Relaxed structures from a DFT study of the aqueous oxidation of the Si-H bond of Si(OH)F2-H by peracetic acid; 3 further explicit waters, multistep oxidation

They can include metastable forms and fragments. Learned potentials proposed many of the starting structures.

The reactants' complex (2 C, 2 F, 12 H, 7 O and 1 Si atoms, singlet), relaxed in B3LYP-D4 in a continuum of water:
24
pbc="F F F"
O -0.021 1.776 0.28
Si -1.409 2.562 0.167
F -1.149 4.133 -0.08
F -2.236 2.117 -1.137
H -2.235 2.434 1.361
O -0.57 -1.804 2.046
O -0.583 -1.926 0.621
C -1.585 -1.226 0.03
C -1.549 -1.424 -1.456
O -2.377 -0.545 0.642
O 2.909 -0.904 0.208
O 1.195 0.106 2.173
O 1.432 0.666 -1.516
H 0.518 1.368 -0.486
H 0.122 -1.067 2.17
H -2.52 -1.83 -1.776
H -1.419 -0.438 -1.927
H -0.739 -2.095 -1.766
H 3.865 -0.736 0.225
H 2.823 -1.866 0.101
H 1.889 -0.241 1.567
H 0.745 0.794 1.638
H 0.908 0.098 -2.103
H 1.985 0.048 -0.98

The products' complex (2 C, 2 F, 12 H, 7 O and 1 Si atoms, singlet), relaxed in B3LYP-D4 in a continuum of water:
24
pbc="F F F"
O -0.348 1.913 1.941
Si -1.122 2.072 0.552
F -1.881 3.479 0.588
F -0.091 2.232 -0.67
H -2.142 0.014 0.567
O -2.204 0.943 0.169
O 0.805 -0.544 -2.167
C 1.348 -0.806 -1.002
C 2.825 -0.566 -0.932
O 0.688 -1.188 -0.03
O -1.804 -0.479 -2.253
O -1.874 -1.513 0.918
O 1.178 -0.144 2.458
H 0.226 1.112 2.165
H -2.077 0.117 -1.524
H 2.978 0.502 -0.701
H 3.307 -0.776 -1.896
H 3.273 -1.165 -0.129
H -2.067 -0.023 -3.068
H -0.212 -0.584 -2.153
H -1.757 -1.665 1.869
H -0.968 -1.55 0.536
H 1.11 -0.655 1.619
H 0.812 -0.725 3.143

An intermediate (2 C, 2 F, 12 H, 7 O and 1 Si atoms, singlet), relaxed in B3LYP-D4 in a continuum of water:
24
pbc="F F F"
O -0.573 -0.755 -2.287
Si 0.764 -1.303 -1.425
F 1.775 -0.128 -2.113
F -0.263 -2.427 -0.609
H 1.6 -2.406 -1.932
O 1.016 -0.708 0.198
O 1.98 0.335 0.365
C 1.429 1.511 0.697
C 2.478 2.562 0.879
O 0.23 1.69 0.826
O -2.913 -0.235 -1.045
O -1.905 0.203 1.231
O -1.345 -2.211 1.856
H -0.373 -0.033 -2.903
H -2.362 0.069 0.303
H 2.362 2.998 1.883
H 3.491 2.162 0.754
H 2.295 3.356 0.139
H -3.317 0.544 -1.457
H -2.096 -0.432 -1.576
H -1.669 -0.741 1.568
H -1.043 0.689 1.06
H -0.871 -2.429 1.023
H -0.689 -2.314 2.564

An intermediate (2 C, 2 F, 12 H, 7 O and 1 Si atoms, singlet), relaxed in B3LYP-D4 in a continuum of water:
24
pbc="F F F"
O -0.675 0.387 -1.655
Si 0.881 1.134 -1.541
F 0.375 1.844 -0.105
F 1.337 0.265 -2.919
H 1.113 2.432 -2.194
O 2.185 0.272 -0.786
O 2.464 0.557 0.588
C 1.732 -0.187 1.444
C 2.057 0.166 2.861
O 0.915 -1.007 1.076
O -2.53 0.482 0.008
O -1.665 -0.915 2.138
O -1.369 -1.232 -3.526
H -0.923 -0.267 -2.401
H -2.707 1.385 0.315
H 1.179 0.678 3.287
H 2.22 -0.763 3.426
H 2.933 0.821 2.935
H -1.439 0.466 -0.93
H -2.26 -0.032 0.821
H -0.735 -1.089 1.879
H -2.072 -1.79 2.233
H -2.245 -1.614 -3.353
H -0.773 -1.995 -3.601

An intermediate (2 C, 2 F, 12 H, 7 O and 1 Si atoms, singlet), relaxed in B3LYP-D4 in a continuum of water:
24
pbc="F F F"
O -1.203 -0.006 -1.261
Si 0.13 -1.041 -2.134
F -0.975 -2.285 -2.056
F 1.34 -2.063 -2.712
H -0.214 -0.426 -3.437
O 1.286 0.339 -1.872
O 1.934 0.318 -0.584
C 1.546 -0.712 0.124
C 2.152 -0.86 1.466
O 0.709 -1.495 -0.366
O -0.479 2.37 -0.241
O -0.816 1.061 2.213
O -2.202 -0.925 0.97
H -1.649 -0.417 -0.45
H 0.423 2.623 -0.497
H 2.744 -1.789 1.472
H 2.789 -0.002 1.709
H 1.342 -0.966 2.202
H -0.93 0.911 -0.979
H -1.029 3.146 -0.435
H -0.67 1.622 1.419
H -1.287 1.628 2.842
H -1.785 -0.229 1.541
H -3.158 -0.802 1.068

An intermediate (2 C, 2 F, 12 H, 7 O and 1 Si atoms, singlet), relaxed in B3LYP-D4 in a continuum of water:
24
pbc="F F F"
O -1.24 1.544 -1.712
Si -1.323 0.068 -2.463
F -2.749 0.401 -3.306
F -0.444 -0.038 -3.838
H -1.866 -1.16 -1.868
O -1.215 0.253 1.138
O -0.849 -0.584 2.237
C -0.116 -1.652 1.866
C 0.152 -2.551 3.032
O 0.261 -1.845 0.725
O 2.111 1.513 -1.159
O 0.298 -0.407 -1.549
O 0.736 1.99 1.213
H -1.949 2.156 -1.961
H 1.259 1.902 0.383
H -0.397 -3.491 2.866
H -0.167 -2.101 3.98
H 1.227 -2.782 3.057
H 2.103 2.226 -1.819
H 3.04 1.239 -1.086
H 0.185 -0.839 -0.661
H 1.003 0.293 -1.448
H 0.424 2.908 1.221
H -0.482 0.956 1.152
